Relaxed crystal structures

K4Ca(CN2)3 (Im-3m), relaxed in HSE06:
{"group": "Im-3m", "cell": {"a": 7.66}, "sites": [["K", "8c", 0.25, 0.25, 0.25], ["Ca", "2a", 0, 0, 0], ["C", "6b", 0, 0.5, 0.5], ["N", "12e", 0.3391, 0, 0]]}

KCa(N3)3 (R-3m), relaxed in HSE06:
{"group": "R-3m", "cell": {"a": 9.435, "c": 7.186}, "sites": [["K", "3a", 0, 0, 0], ["Ca", "3b", 0, 0, 0.5], ["N", "9d", 0.5, 0, 0.5], ["N", "18h", 0.1171, 0.8829, 0.717]]}

K4Ca(CN2)3 (R-3m), relaxed in HSE06:
{"group": "R-3m", "cell": {"a": 11.069, "c": 6.62}, "sites": [["K", "3a", 0, 0, 0], ["Ca", "3b", 0, 0, 0.5], ["K", "9d", 0.5, 0, 0.5], ["C", "9e", 0.5, 0, 0], ["N", "18h", 0.1062, 0.2124, 0.2722]]}

K2Ca(CN2)2 (P-4), relaxed in HSE06:
{"group": "P-4", "cell": {"a": 5.346, "c": 6.905}, "sites": [["Ca", "1a", 0, 0, 0], ["K", "2g", 0.5, 0, 0.6294], ["C", "2g", 0.5, 0, 0.2229], ["N", "4h", 0.2977, 0.1078, 0.2288]]}
